Relaxed structures: P42/m PdS(001) on Fm-3m MgO(100)

2 cells of PdS(001) on 9 of MgO(100), with [1-10] along [011]; the film is strained by −2.6% and −2.6% in the plane and +2.9% along its normal. The learned potential PET-MAD placed the film on the substrate, for up to three pairs of terminations. DFT then relaxed up to 6 Å on each side of the interface, with the rest of the substrate held and the rest of the film rigid, and the same atoms of each slab alone.

The strained slab of P42/m PdS(001) alone (56 Pd and 56 S atoms), relaxed in r2SCAN+rVV10:
112
Lattice="8.8772 0 0 0 8.8772 0 0 0 35.84" pbc="T T F"
Pd 3.019 3.388 6.802
Pd 5.182 6.604 7.045
S 2.971 1.093 7.095
Pd 0.76 2.066 7.119
S 5.951 8.715 7.422
S 1.171 4.376 7.516
Pd 0.724 6.656 7.53
S 8.847 8.829 7.5
Pd 5.172 2.014 7.553
S 4.773 4.375 7.666
S 7.374 6.109 7.845
S 3.007 7.052 7.793
S 7.4 2.616 7.867
Pd 2.954 8.862 9.232
Pd 1.887 3.249 9.43
Pd 7.384 4.375 9.405
Pd 6.486 7.601 9.432
Pd 8.29 1.149 9.46
Pd 3.888 5.613 9.469
S 2.867 1.677 10.822
S 2.966 7.215 10.897
S 7.384 2.683 10.974
S 7.368 6.092 10.964
Pd 5.114 2.187 11.086
Pd 0.738 6.629 11.116
S 5.657 8.823 11.243
S 1.234 4.388 11.281
S 4.645 4.433 11.276
S 0.219 8.855 11.279
Pd 1.649 0.998 12.801
Pd 8.667 3.388 12.799
Pd 2.936 4.415 12.798
Pd 6.087 5.436 12.801
Pd 4.229 7.827 12.799
Pd 7.375 8.853 12.798
S 0.205 0.009 14.352
S 1.231 4.382 14.355
S 4.644 4.448 14.352
S 5.669 8.821 14.355
Pd 5.156 2.195 14.501
Pd 0.717 6.634 14.501
S 2.908 1.681 14.651
S 7.408 2.706 14.65
S 7.347 6.12 14.651
S 2.97 7.145 14.65
Pd 8.401 1.267 16.203
Pd 1.914 3.122 16.206
Pd 7.385 4.414 16.205
Pd 3.962 5.706 16.203
Pd 6.353 7.561 16.206
Pd 2.946 8.852 16.205
S 2.909 1.682 17.76
S 7.41 2.706 17.759
S 7.347 6.121 17.76
S 2.971 7.144 17.759
Pd 5.158 2.196 17.908
Pd 0.72 6.635 17.908
S 0.207 0.009 18.055
S 1.229 4.384 18.056
S 4.646 4.448 18.055
S 5.668 8.823 18.056
Pd 1.649 0.998 19.611
Pd 8.667 3.388 19.61
Pd 2.936 4.415 19.609
Pd 6.087 5.436 19.611
Pd 4.229 7.827 19.61
Pd 7.375 8.853 19.609
S 0.205 0.009 21.162
S 1.231 4.382 21.165
S 4.644 4.448 21.162
S 5.669 8.821 21.165
Pd 5.156 2.195 21.312
Pd 0.717 6.634 21.312
S 2.908 1.681 21.462
S 7.408 2.706 21.46
S 7.347 6.12 21.462
S 2.97 7.145 21.46
Pd 8.401 1.267 23.014
Pd 1.914 3.122 23.016
Pd 7.385 4.414 23.016
Pd 3.962 5.706 23.014
Pd 6.353 7.561 23.016
Pd 2.946 8.852 23.016
S 2.943 7.149 24.55
S 2.924 1.677 24.564
S 7.413 2.714 24.552
S 7.315 6.091 24.608
Pd 5.165 2.206 24.719
Pd 0.702 6.624 24.716
S 0.179 0 24.852
S 1.286 4.403 24.867
S 4.645 4.45 24.892
S 5.693 8.835 24.851
Pd 1.697 0.886 26.384
Pd 8.64 3.485 26.358
Pd 4.173 7.923 26.375
Pd 7.372 8.857 26.428
Pd 2.96 4.429 26.456
Pd 6.059 5.398 26.473
S 1.252 4.386 28.018
S 5.661 8.833 27.976
S 0.196 8.869 28.009
S 7.437 2.586 28.147
Pd 0.818 6.663 28.23
Pd 5.019 2.141 28.296
S 7.396 6.184 28.312
S 2.887 1.33 28.393
S 4.328 4.426 28.396
S 2.966 7.483 28.377
Pd 0.781 2.166 28.75
Pd 5.115 6.704 28.788
Pd 6.537 4.324 29.145
